Relaxed structures: CuAu(101) on NbN(110) (rock salt structure)

The metal film is strained to fit the substrate, and the learned potential PET-MAD placed it. DFT then relaxed the substrate's upper half and the film's two nearest planes, with the rest of the film rigid.

The interface (24 Au, 24 Cu, 36 N and 36 Nb atoms), relaxed in r2SCAN+rVV10:
120
Lattice="0 8.8062 0 -9.3404 0 0 0 0 27.6401" pbc="T T F"
N -6.227 2.194 5.5
N -3.114 2.194 5.5
N 0 2.194 5.5
N -6.227 6.598 5.5
N -3.114 6.598 5.5
N 0 6.598 5.5
Nb -6.227 0.022 5.72
Nb -3.114 0.022 5.72
Nb 0 0.022 5.72
Nb -6.227 4.425 5.72
Nb -3.114 4.425 5.72
Nb 0 4.425 5.72
Nb -7.784 1.99 6.86
Nb -4.67 1.99 6.86
Nb -1.557 1.99 6.86
Nb -7.784 6.393 6.86
Nb -4.67 6.393 6.86
Nb -1.557 6.393 6.86
N -7.784 4.137 7.06
N -4.67 4.137 7.06
N -1.557 4.137 7.06
N -7.784 8.54 7.06
N -4.67 8.54 7.06
N -1.557 8.54 7.06
Nb -6.227 0 8.599
Nb -3.113 0 8.599
Nb 0 0 8.599
N -6.227 2.201 8.599
N -3.113 2.201 8.599
N 0 2.201 8.599
Nb -6.227 4.403 8.599
Nb -3.113 4.403 8.599
Nb 0 4.403 8.599
N -6.227 6.605 8.599
N -3.113 6.605 8.599
N 0 6.605 8.599
Nb -7.795 1.932 10.066
Nb -4.673 1.921 10.078
Nb -1.546 1.94 10.063
N -7.806 4.131 10.133
N -4.674 4.179 10.139
Nb -7.781 6.33 10.062
Nb -1.565 6.324 10.056
Nb -4.664 6.404 10.092
N -7.762 8.539 10.14
N -4.658 8.554 10.129
N -1.526 4.138 10.156
N -1.587 8.543 10.155
N -9.337 2.015 11.681
N -3.12 2.043 11.656
N -6.217 2.053 11.654
N -6.246 6.447 11.657
N -3.107 6.439 11.662
N -9.328 6.47 11.669
Nb -9.304 4.23 11.834
Nb -3.082 4.241 11.817
Nb -6.294 4.252 11.798
Nb -3.158 8.646 11.813
Nb -6.175 8.653 11.78
Nb -0.007 8.665 11.79
N -4.673 4.224 13.001
N -7.785 8.625 13.019
Nb -7.753 2.216 13.134
Nb -1.58 2.165 13.143
Nb -1.558 6.233 13.127
Nb -4.688 6.622 13.107
N -1.549 8.606 13.116
Nb -4.669 1.82 13.16
Nb -7.765 6.215 13.17
N -7.747 4.211 13.43
N -1.568 4.197 13.356
N -4.684 8.62 13.374
Cu -1.567 8.575 15.102
Cu -1.655 4.155 15.324
Au -7.681 8.413 15.263
Au -4.702 3.844 15.405
Cu -7.606 4.284 15.39
Cu -6.464 1.943 15.501
Cu -2.868 1.915 15.514
Au -9.309 2.028 15.452
Cu -5.946 6.308 15.485
Au -0.091 6.282 15.541
Au -3.271 6.354 15.489
Au -4.694 0.029 15.645
Cu -0.034 4.321 17.393
Cu -4.698 1.902 17.538
Cu -9.334 8.09 17.461
Au -2.496 0.217 17.562
Au -2.503 3.389 17.648
Au -7.275 6.161 17.627
Au -6.902 0.362 17.737
Au -7.023 3.241 17.692
Cu -4.861 4.878 17.704
Cu -4.824 7.437 17.718
Au -1.861 6.202 17.773
Cu -0.385 1.78 17.888
Au -8.937 0.326 19.831
Au -4.266 0.326 19.831
Cu -6.601 1.794 19.831
Cu -1.931 1.794 19.831
Au -8.937 3.261 19.831
Au -4.266 3.261 19.831
Cu -6.601 4.729 19.831
Cu -1.931 4.729 19.831
Au -8.937 6.197 19.831
Au -4.266 6.197 19.831
Cu -6.601 7.664 19.831
Cu -1.931 7.664 19.831
Au -6.104 0.326 22.047
Au -1.434 0.326 22.047
Cu -8.439 1.794 22.047
Cu -3.769 1.794 22.047
Au -6.104 3.261 22.047
Au -1.434 3.261 22.047
Cu -8.439 4.729 22.047
Cu -3.769 4.729 22.047
Au -6.104 6.197 22.047
Au -1.434 6.197 22.047
Cu -8.439 7.664 22.047
Cu -3.769 7.664 22.047

The substrate's slab alone (36 N and 36 Nb atoms), relaxed in r2SCAN+rVV10:
72
Lattice="0 8.8062 0 -9.3404 0 0 0 0 27.6401" pbc="T T F"
N -6.227 2.194 5.5
N -3.114 2.194 5.5
N 0 2.194 5.5
N -6.227 6.598 5.5
N -3.114 6.598 5.5
N 0 6.598 5.5
Nb -6.227 0.022 5.72
Nb -3.114 0.022 5.72
Nb 0 0.022 5.72
Nb -6.227 4.425 5.72
Nb -3.114 4.425 5.72
Nb 0 4.425 5.72
Nb -7.784 1.99 6.86
Nb -4.67 1.99 6.86
Nb -1.557 1.99 6.86
Nb -7.784 6.393 6.86
Nb -4.67 6.393 6.86
Nb -1.557 6.393 6.86
N -7.784 4.137 7.06
N -4.67 4.137 7.06
N -1.557 4.137 7.06
N -7.784 8.54 7.06
N -4.67 8.54 7.06
N -1.557 8.54 7.06
Nb -6.227 0 8.599
Nb -3.113 0 8.599
Nb 0 0 8.599
N -6.227 2.201 8.599
N -3.113 2.201 8.599
N 0 2.201 8.599
Nb -6.227 4.403 8.599
Nb -3.113 4.403 8.599
Nb 0 4.403 8.599
N -6.227 6.605 8.599
N -3.113 6.605 8.599
N 0 6.605 8.599
Nb -7.786 1.924 10.039
Nb -1.551 1.929 10.04
Nb -4.673 6.35 10.034
Nb -4.673 1.927 10.054
N -7.786 4.157 10.131
N -1.558 4.163 10.139
Nb -7.783 6.375 10.062
Nb -1.554 6.376 10.058
N -4.668 8.541 10.13
N -4.668 4.156 10.173
N -7.782 8.562 10.198
N -1.561 8.566 10.199
N -6.244 2.029 11.649
N -3.099 2.019 11.647
N -9.338 1.954 11.657
N -6.214 6.422 11.66
N -3.127 6.409 11.656
N 0 6.481 11.661
Nb -9.331 4.21 11.797
Nb -6.279 4.226 11.861
Nb -3.076 4.212 11.882
Nb -6.147 8.631 11.864
Nb -3.195 8.622 11.87
Nb 0.001 8.632 11.997
N -4.674 4.198 13.038
Nb -4.674 1.774 13.064
Nb -7.774 2.24 13.081
Nb -1.561 2.234 13.074
Nb -7.763 6.197 13.058
Nb -1.578 6.197 13.057
Nb -4.67 6.651 13.09
N -7.748 8.602 13.118
N -1.593 8.601 13.118
N -1.545 4.214 13.447
N -7.787 4.215 13.458
N -4.674 8.61 13.525

The strained film alone (24 Au and 24 Cu atoms), relaxed in r2SCAN+rVV10:
48
Lattice="0 8.8062 0 -9.3404 0 0 0 0 27.6401" pbc="T T F"
Au -3.097 7.584 15.433
Au -7.776 7.72 15.438
Au -5.331 0.406 15.504
Au -0.603 3.145 15.539
Au -5.307 3.349 15.531
Au -0.669 6.095 15.5
Cu -0.678 0.36 15.636
Cu -7.729 1.742 15.611
Cu -3.063 1.827 15.618
Cu -7.708 4.735 15.612
Cu -3.081 4.776 15.614
Cu -5.356 6.157 15.645
Cu -4.732 7.658 17.645
Cu -0.067 7.672 17.647
Au -7.041 0.342 17.747
Au -2.346 0.347 17.692
Cu -0.052 1.738 17.659
Cu -4.727 1.803 17.669
Au -7.083 3.26 17.701
Au -2.408 3.269 17.7
Cu -0.054 4.711 17.666
Cu -4.717 4.772 17.659
Au -7.011 6.177 17.701
Au -2.363 6.176 17.748
Au -8.937 0.326 19.831
Au -4.266 0.326 19.831
Cu -6.601 1.794 19.831
Cu -1.931 1.794 19.831
Au -8.937 3.261 19.831
Au -4.266 3.261 19.831
Cu -6.601 4.729 19.831
Cu -1.931 4.729 19.831
Au -8.937 6.197 19.831
Au -4.266 6.197 19.831
Cu -6.601 7.664 19.831
Cu -1.931 7.664 19.831
Au -6.104 0.326 22.047
Au -1.434 0.326 22.047
Cu -8.439 1.794 22.047
Cu -3.769 1.794 22.047
Au -6.104 3.261 22.047
Au -1.434 3.261 22.047
Cu -8.439 4.729 22.047
Cu -3.769 4.729 22.047
Au -6.104 6.197 22.047
Au -1.434 6.197 22.047
Cu -8.439 7.664 22.047
Cu -3.769 7.664 22.047

The substrate's slab alone (36 N and 36 Nb atoms), relaxed in r2SCAN+rVV10:
72
Lattice="0 8.8062 0 -9.3404 0 0 0 0 27.6401" pbc="T T F"
N -6.227 2.194 5.5
N -3.114 2.194 5.5
N 0 2.194 5.5
N -6.227 6.598 5.5
N -3.114 6.598 5.5
N 0 6.598 5.5
Nb -6.227 0.022 5.72
Nb -3.114 0.022 5.72
Nb 0 0.022 5.72
Nb -6.227 4.425 5.72
Nb -3.114 4.425 5.72
Nb 0 4.425 5.72
Nb -7.784 1.99 6.86
Nb -4.67 1.99 6.86
Nb -1.557 1.99 6.86
Nb -7.784 6.393 6.86
Nb -4.67 6.393 6.86
Nb -1.557 6.393 6.86
N -7.784 4.137 7.06
N -4.67 4.137 7.06
N -1.557 4.137 7.06
N -7.784 8.54 7.06
N -4.67 8.54 7.06
N -1.557 8.54 7.06
Nb -6.227 0 8.599
Nb -3.113 0 8.599
Nb 0 0 8.599
N -6.227 2.201 8.599
N -3.113 2.201 8.599
N 0 2.201 8.599
Nb -6.227 4.403 8.599
Nb -3.113 4.403 8.599
Nb 0 4.403 8.599
N -6.227 6.605 8.599
N -3.113 6.605 8.599
N 0 6.605 8.599
Nb -7.783 1.933 10.034
Nb -4.671 1.932 10.034
Nb -1.556 1.931 10.034
Nb -7.783 6.336 10.034
Nb -4.671 6.335 10.034
Nb -1.556 6.334 10.034
N -7.784 4.143 10.181
N -4.67 4.142 10.181
N -1.557 4.141 10.181
N -7.784 8.546 10.181
N -4.67 8.545 10.181
N -1.557 8.544 10.181
N -6.227 1.946 11.646
N -3.114 1.947 11.645
N 0 1.946 11.645
N -6.227 6.349 11.645
N -3.114 6.35 11.645
N 0 6.349 11.645
Nb -6.227 4.166 11.902
Nb -3.114 4.167 11.902
Nb 0 4.167 11.902
Nb -6.227 8.569 11.901
Nb -3.114 8.57 11.903
Nb 0 8.57 11.902
Nb -7.784 2.085 13.03
Nb -4.67 2.087 13.03
Nb -1.557 2.088 13.029
Nb -7.784 6.491 13.03
Nb -4.671 6.49 13.03
Nb -1.557 6.489 13.029
N -7.784 4.299 13.286
N -4.67 4.3 13.287
N -1.557 4.3 13.287
N -7.784 8.703 13.288
N -4.671 8.703 13.287
N -1.557 8.703 13.286

The strained film alone (24 Au and 24 Cu atoms), relaxed in r2SCAN+rVV10:
48
Lattice="0 8.8062 0 -9.3404 0 0 0 0 27.6401" pbc="T T F"
Au -9.142 0.262 15.667
Au -4.471 0.262 15.667
Cu -6.891 1.73 15.725
Cu -2.221 1.73 15.725
Au -9.142 3.197 15.667
Au -4.471 3.197 15.667
Cu -6.891 4.665 15.725
Cu -2.221 4.665 15.725
Au -9.142 6.132 15.667
Au -4.471 6.132 15.667
Cu -6.891 7.601 15.725
Cu -2.221 7.601 15.725
Au -6.329 0.262 17.837
Au -1.658 0.262 17.837
Cu -8.668 1.729 17.811
Cu -3.998 1.729 17.811
Au -6.329 3.197 17.837
Au -1.658 3.197 17.837
Cu -8.668 4.665 17.811
Cu -3.998 4.665 17.811
Au -6.329 6.133 17.837
Au -1.658 6.133 17.837
Cu -8.668 7.6 17.811
Cu -3.998 7.6 17.811
Au -8.234 0.263 19.966
Au -3.564 0.263 19.966
Cu -5.899 1.731 19.966
Cu -1.229 1.731 19.966
Au -8.234 3.198 19.966
Au -3.564 3.198 19.966
Cu -5.899 4.666 19.966
Cu -1.229 4.666 19.966
Au -8.234 6.134 19.966
Au -3.564 6.134 19.966
Cu -5.899 7.601 19.966
Cu -1.229 7.601 19.966
Au -5.402 0.263 22.182
Au -0.732 0.263 22.182
Cu -7.737 1.731 22.182
Cu -3.067 1.731 22.182
Au -5.402 3.198 22.182
Au -0.732 3.198 22.182
Cu -7.737 4.666 22.182
Cu -3.067 4.666 22.182
Au -5.402 6.134 22.182
Au -0.732 6.134 22.182
Cu -7.737 7.601 22.182
Cu -3.067 7.601 22.182
